Relaxed structures: R-3c Ti2O3(01-12) on Pnma IrGe(001)

2 cells of Ti2O3(01-12) on 3 of IrGe(001), with [01-1-1] along [100]; the film is strained by +4.6% and +2.0% in the plane and −2.7% along its normal. The learned potential PET-MAD placed the film on the substrate, for up to three pairs of terminations. DFT then relaxed up to 6 Å on each side of the interface, with the rest of the substrate held and the rest of the film rigid, and the same atoms of each slab alone.

The interface (24 Ge, 24 Ir, 48 O and 32 Ti atoms), relaxed in r2SCAN+rVV10:
128
Lattice="0 5.5598 0 -10.6524 0 0 0 0 40.32" pbc="T T F"
Ge -9.763 1.665 7.175
Ge -6.212 1.665 7.175
Ge -2.662 1.665 7.175
Ir -7.991 0.021 7.88
Ir -4.441 0.021 7.88
Ir -0.89 0.021 7.88
Ir -7.989 2.823 8.317
Ir -4.438 2.823 8.317
Ir -0.887 2.823 8.317
Ge -9.765 4.479 9.142
Ge -6.214 4.479 9.142
Ge -2.663 4.479 9.142
Ge -7.99 1.095 10.115
Ge -4.439 1.095 10.115
Ge -0.888 1.095 10.115
Ir -9.766 2.783 10.926
Ir -6.215 2.783 10.926
Ir -2.665 2.783 10.926
Ir -9.765 0.006 11.444
Ir -6.215 0.006 11.444
Ir -2.664 0.006 11.444
Ge -7.989 3.842 12.276
Ge -4.439 3.842 12.276
Ge -0.888 3.842 12.276
Ge -9.765 1.717 13.248
Ge -6.214 1.717 13.248
Ge -2.663 1.717 13.248
Ir -7.939 0.001 14.051
Ir -0.899 0.028 14.08
Ir -4.484 5.556 14.095
Ir -7.975 2.77 14.625
Ir -4.515 2.765 14.589
Ir -0.819 2.817 14.601
Ge -2.677 4.376 15.239
Ge -9.722 4.528 15.399
Ge -6.248 4.407 15.475
Ge -0.755 1.137 16.337
Ge -7.919 1.086 16.41
Ge -4.485 1.054 16.414
Ir -2.772 2.659 16.97
Ir -9.669 2.762 17.171
Ir -9.659 5.492 17.662
Ir -6.325 5.475 17.879
Ir -5.528 2.68 18.136
Ge -4.034 4.564 18.092
Ir -1.847 5.451 18.12
Ge -7.79 3.524 18.335
Ge -0.984 3.207 18.515
O -9.065 0.789 20.208
Ti -7.295 0.036 20.29
Ti -10.008 2.57 20.344
Ti -4.821 2.588 20.329
O -8.251 3.668 20.256
O -3.858 0.825 20.436
O -3.095 3.591 20.445
Ti -2.098 5.47 20.421
O -0.986 1.439 21.244
O -6.335 1.505 21.241
O -5.823 4.277 21.238
O -0.487 4.294 21.27
Ti -10.046 0.243 21.866
Ti -2.076 2.969 21.898
Ti -4.682 0.141 21.977
Ti -7.453 3.083 21.954
O -9.236 2.227 22.372
O -8.252 4.974 22.447
O -3.825 2.172 22.55
O -2.944 4.97 22.514
O -5.591 0.383 23.722
O -0.233 0.371 23.714
O -6.541 3.163 23.717
O -1.213 3.152 23.714
Ti -10.041 2.262 24.188
Ti -4.693 2.28 24.215
Ti -7.425 5.046 24.205
Ti -2.054 5.055 24.225
O -8.422 1.116 24.858
O -3.086 1.103 24.925
O -9.028 3.881 24.892
O -3.691 3.895 24.908
Ti -7.41 2.748 25.516
Ti -2.084 2.748 25.516
Ti -10.026 5.526 25.516
Ti -4.7 5.526 25.516
O -5.578 1.848 26
O -0.252 1.848 26
O -6.531 4.629 26.004
O -1.205 4.629 26.004
O -9.192 0.013 27.341
O -3.865 0.013 27.341
O -8.244 2.792 27.341
O -2.918 2.792 27.341
Ti -10.069 1.893 27.825
Ti -4.742 1.893 27.825
Ti -7.362 4.674 27.83
Ti -2.036 4.674 27.83
O -6.368 0.755 28.481
O -1.041 0.755 28.481
O -5.741 3.531 28.476
O -0.414 3.531 28.476
Ti -7.376 2.399 29.094
Ti -2.05 2.399 29.094
Ti -10.06 5.18 29.094
Ti -4.734 5.18 29.094
O -9.194 1.482 29.634
O -3.868 1.482 29.634
O -8.241 4.259 29.634
O -2.915 4.259 29.634
O -6.517 2.4 30.904
O -1.19 2.4 30.904
O -5.593 5.179 30.901
O -0.267 5.179 30.901
Ti -10.012 1.505 31.505
Ti -4.686 1.505 31.505
Ti -7.419 4.285 31.502
Ti -2.093 4.285 31.502
O -8.433 0.361 32.242
O -3.107 0.361 32.242
O -9.002 3.139 32.249
O -3.675 3.139 32.249
Ti -7.238 1.997 32.63
Ti -1.911 1.997 32.63
Ti -10.198 4.776 32.628
Ti -4.872 4.776 32.628
O -5.67 0.942 33.137
O -0.344 0.942 33.137
O -6.438 3.721 33.136
O -1.112 3.721 33.136

The strained slab of R-3c Ti2O3(01-12) alone (48 O and 32 Ti atoms), relaxed in r2SCAN+rVV10:
80
Lattice="0 5.5598 0 -10.6524 0 0 0 0 26.88" pbc="T T F"
O -9.099 0.841 6.943
O -3.773 0.841 6.942
O -8.332 3.621 6.943
O -3.006 3.621 6.943
Ti -9.899 2.595 7.461
Ti -4.573 2.595 7.461
Ti -7.532 5.375 7.462
Ti -2.206 5.375 7.462
O -6.35 1.473 7.878
O -1.024 1.473 7.878
O -5.755 4.252 7.878
O -0.429 4.252 7.878
Ti -10.078 0.35 8.618
Ti -4.752 0.35 8.618
Ti -7.354 3.131 8.618
Ti -2.027 3.131 8.618
O -9.177 2.193 9.203
O -3.85 2.193 9.203
O -8.255 4.973 9.204
O -2.929 4.973 9.204
O -5.584 0.353 10.479
O -0.258 0.353 10.479
O -6.521 3.134 10.479
O -1.195 3.134 10.479
Ti -10.056 2.231 11.002
Ti -4.73 2.231 11.002
Ti -7.375 5.012 11.003
Ti -2.049 5.012 11.003
O -8.41 1.092 11.642
O -3.084 1.092 11.642
O -9.022 3.872 11.642
O -3.696 3.872 11.642
Ti -7.409 2.737 12.283
Ti -2.082 2.737 12.283
Ti -10.024 5.514 12.283
Ti -4.698 5.514 12.283
O -5.576 1.836 12.768
O -0.25 1.836 12.768
O -6.53 4.618 12.771
O -1.203 4.618 12.771
O -9.19 0.001 14.108
O -3.864 0.001 14.108
O -8.242 2.781 14.108
O -2.916 2.781 14.108
Ti -10.067 1.881 14.592
Ti -4.741 1.881 14.592
Ti -7.361 4.662 14.597
Ti -2.035 4.662 14.597
O -6.366 0.743 15.248
O -1.04 0.743 15.248
O -5.739 3.519 15.243
O -0.413 3.519 15.243
Ti -7.374 2.388 15.861
Ti -2.048 2.388 15.861
Ti -10.058 5.168 15.861
Ti -4.732 5.168 15.861
O -9.193 1.47 16.401
O -3.866 1.47 16.401
O -8.239 4.248 16.401
O -2.913 4.248 16.401
O -6.515 2.388 17.671
O -1.189 2.388 17.671
O -5.592 5.168 17.668
O -0.266 5.168 17.668
Ti -10.01 1.493 18.272
Ti -4.684 1.493 18.272
Ti -7.418 4.274 18.269
Ti -2.091 4.274 18.269
O -8.431 0.349 19.009
O -3.105 0.349 19.009
O -9 3.127 19.016
O -3.674 3.127 19.016
Ti -7.236 1.985 19.397
Ti -1.91 1.985 19.397
Ti -10.197 4.765 19.395
Ti -4.87 4.765 19.395
O -5.669 0.931 19.904
O -0.343 0.931 19.904
O -6.437 3.71 19.903
O -1.11 3.71 19.903
